Relaxed surfaces of K3Cs9Br4B24O40 (R3m)

Miller indices refer to the conventional cell with roughly a = 20.6 Å, c = 9.4 Å. A slab's termination, or an adsorbate's site, needn't be the most stable one. Unless it was free, the lattice is the bulk crystal's, which may come from another functional.

A (02-21) slab (48 B, 8 Br, 18 Cs, 6 K and 80 O atoms), relaxed in r2SCAN with the first 72 atoms held:
160
Lattice="13.5006 0 0 -2.4847 13.27 0 0 0 27.9904" pbc="T T F"
Br 8.713 2.096 12.048
B 11.59 5.759 12.011
B 4.884 5.884 12.003
Br 0.457 8.95 12.048
B 3.527 12.452 12.011
B 10.371 12.493 12.033
Br 1.749 2.107 12.062
Br 7.207 8.682 12.261
K 12.011 2.59 12.669
Cs 8.403 5.508 12.727
Cs 3.867 9.273 12.727
Cs 10.618 9.27 12.729
Cs 7.158 12.142 12.729
K 0.335 12.283 12.669
Cs 5.246 2.658 12.755
Cs 1.647 5.645 12.755
O 11.353 5.448 13.336
O 4.637 5.586 13.331
O 10.078 12.14 13.329
O 3.266 12.162 13.336
B 11.645 5.929 14.696
B 4.96 5.975 14.711
B 3.684 12.538 14.696
B 10.448 12.586 14.654
O 12.576 0.725 14.815
O -1.602 12.494 14.815
O 5.847 0.675 14.916
O -0.413 5.871 14.916
O 6.393 5.888 14.927
O 11.242 7.326 14.855
O 4.611 7.368 14.927
O 5.131 12.399 14.855
Cs 8.403 1.988 15.525
Cs 0.407 8.626 15.525
B 11.59 1.234 15.608
O 11.353 2.595 15.604
K 7.085 8.535 15.648
B -0.92 11.62 15.608
O 0.462 11.637 15.604
B 4.884 1.198 15.728
Cs 1.647 1.984 15.665
O 4.637 2.559 15.737
B 0.278 5.021 15.728
O 1.662 5.029 15.737
B 7.068 5.007 15.71
O 8.441 4.966 15.658
B 3.621 7.868 15.71
B 10.277 7.856 15.665
O 3.327 9.21 15.658
O 10.016 9.213 15.681
B 5.83 11.548 15.665
O 7.212 11.54 15.681
O 9.707 11.693 15.726
O 4.184 5.04 15.751
O 10.903 5.05 15.763
O 2.957 11.646 15.763
O 10.755 0.367 16.254
O 9.45 7.007 16.338
O -1.619 10.639 16.254
O 5.148 10.578 16.338
O 4.046 0.338 16.373
B 4.96 3.816 16.427
B 11.645 3.812 16.379
O -0.413 4.039 16.373
O 6.393 4.046 16.392
B 9.542 5.549 16.392
B 2.838 5.577 16.427
O 2.8 7.029 16.392
B 3.698 10.4 16.392
B 10.435 10.453 16.354
B 1.603 12.148 16.379
B 8.354 12.18 16.354
Cs 9.673 3.524 8.115
Cs 1.684 10.156 8.115
Cs 8.473 10.207 8.179
O 2.138 0.78 8.67
O 8.848 0.776 8.71
O 0.373 2.245 8.67
O 7.055 2.24 8.678
O 0.903 7.347 8.678
O -0.866 8.84 8.71
O 7.665 7.431 8.806
O 5.894 8.902 8.806
B 0.799 0.962 8.909
B 7.511 0.973 8.94
B -0.426 7.562 8.94
B 6.322 7.615 9.001
O 12.385 4.056 9.126
O 1.708 12.919 9.126
B 5.873 2.711 9.242
B 12.696 2.731 9.222
O 5.54 4.036 9.227
O 2.947 6.188 9.227
B 1.584 6.271 9.242
B 0.348 12.981 9.222
O 9.69 6.235 9.284
B 8.327 6.308 9.288
O 12.222 6.542 9.347
O 5.454 6.57 9.301
B 4.668 9.346 9.288
B 11.473 9.33 9.303
O 4.346 10.672 9.284
O 11.18 10.664 9.302
B 7.059 12.994 9.303
O 8.424 12.951 9.302
O 4.181 13.217 9.347
O 10.969 13.213 9.324
K 2.824 3.402 9.39
O 7.564 5.245 9.64
O 3.763 8.4 9.64
O 10.571 8.413 9.732
O 6.323 11.939 9.732
O 5.022 1.791 9.756
O 11.825 1.842 9.752
O 0.836 5.265 9.756
O -0.365 11.962 9.752
B 5.18 0.349 9.914
B -0.61 5.156 9.914
B 6.138 5.175 9.897
B 3.957 6.985 9.897
B 11.957 0.422 9.981
B 10.718 6.993 9.969
B -1.786 11.83 9.981
B 4.901 11.822 9.969
O 12.529 5.048 11.287
O 5.846 5.197 11.288
O 4.033 6.703 11.288
O 10.809 6.674 11.34
O 4.571 11.852 11.34
O 2.656 13.244 11.287
O 12.055 0.118 11.355
O -2.103 11.871 11.355
O 11.234 3.61 17.728
O 10.113 10.331 17.733
O 1.48 11.706 17.728
O 8.293 11.841 17.733
O 4.597 3.688 17.794
O 2.779 5.198 17.794
O 9.452 5.168 17.754
O 3.34 10.242 17.754
B 10.197 4.207 18.456
B 3.53 4.253 18.504
Br 6.041 7.277 18.486
B 2.259 10.797 18.456
B 9.08 10.938 18.457
Br 0.556 0.67 18.622
Br 7.31 0.815 18.592
Br -0.544 7.335 18.592
K 7.16 4.122 19.088
K 2.734 7.796 19.088
Cs 9.498 7.7 19.495
Cs 5.821 10.753 19.495
Cs 3.975 1.022 19.562
Cs 10.706 1.022 19.573
Cs 0.273 4.095 19.562
Cs -0.966 10.712 19.573
O 3.221 3.88 19.727
O 9.887 3.875 19.689
O 1.989 10.431 19.689
O 8.838 10.646 19.719
